Relaxed crystal structures

SrAl2S4 (Fddd), relaxed in HSE06:
{"group": "Fddd", "origin": 2, "cell": {"a": 12.164, "b": 20.524, "c": 21.102}, "sites": [["Sr", "8a", 0.125, 0.125, 0.125], ["Sr", "8b", 0.125, 0.125, 0.625], ["Sr", "16g", 0.125, 0.125, 0.3736], ["Al", "32h", 0.0843, 0.3029, 0.2499], ["Al", "32h", 0.1218, 0.263, 0.7504], ["S", "32h", 0.0007, 0, 0.9192], ["S", "32h", 0.0009, 0.2503, 0.6696], ["S", "32h", 0.0095, 0.3461, 0.4992], ["S", "32h", 0.0144, 0.0746, 0.7507]]}
